Relaxed crystal structures

KCu2S2 (Imm2), relaxed in r2SCAN:
{"group": "Imm2", "cell": {"a": 3.822, "b": 10.277, "c": 6.345}, "sites": [["K", "2a", 0, 0, 0], ["Cu", "4d", 0, 0.2264, 0.5956], ["S", "4d", 0, 0.2789, 0.263]]}

CsCu2S2 (Imm2), relaxed in r2SCAN+rVV10:
{"group": "Imm2", "cell": {"a": 3.635, "b": 14.238, "c": 4.289}, "sites": [["Cs", "2a", 0, 0, 0], ["Cu", "4d", 0, 0.2328, 0.6328], ["S", "4d", 0, 0.3479, -0.0163]]}

CsCu2S2 (I4/mcm), relaxed in r2SCAN+rVV10:
{"group": "I4/mcm", "cell": {"a": 7.387, "c": 9.696}, "sites": [["Cs", "4a", 0, 0, 0.25], ["Cu", "8h", 0.1189, 0.6189, 0], ["S", "8h", 0.326, 0.826, 0]]}

NaCu2S2 (Pnnm), relaxed in r2SCAN+rVV10:
{"group": "Pnnm", "cell": {"a": 6.063, "b": 7.782, "c": 3.774}, "sites": [["Na", "2a", 0, 0, 0], ["Cu", "4g", 0.5298, 0.1799, 0], ["S", "4g", 0.2168, 0.3236, 0]]}

K3Cu3S4 (P-6m2), relaxed in r2SCAN:
{"group": "P-6m2", "cell": {"a": 7.665, "c": 4.825}, "sites": [["K", "3k", 0.8431, 0.1569, 0.5], ["Cu", "3j", 0.496, 0.504, 0], ["S", "3j", 0.1695, 0.8305, 0], ["S", "1e", "2/3", "1/3", 0]]}

CsCu2S2 (Pnnm), relaxed in r2SCAN+rVV10:
{"group": "Pnnm", "cell": {"a": 4.284, "b": 14.251, "c": 3.633}, "sites": [["Cs", "2a", 0, 0, 0], ["Cu", "4g", 0.6319, 0.2328, 0], ["S", "4g", -0.0174, 0.3479, 0]]}

YCuGe2 (Cmcm), relaxed in r2SCAN:
{"group": "Cmcm", "cell": {"a": 4.118, "b": 17.084, "c": 4.176}, "sites": [["Y", "4c", 0, 0.1037, 0.25], ["Cu", "4c", 0, 0.3268, 0.25], ["Ge", "4c", 0, 0.4621, 0.25], ["Ge", "4c", 0, 0.7494, 0.25]]}

NaCu2S2 (R-3m), relaxed in r2SCAN+rVV10:
{"group": "R-3m", "cell": {"a": 3.763, "c": 42.151}, "sites": [["Na", "6c", 0, 0, 0.0808], ["Cu", "6c", 0, 0, 0.3127], ["Cu", "6c", 0, 0, 0.4686], ["S", "6c", 0, 0, 0.37], ["S", "6c", 0, 0, 0.2067]]}
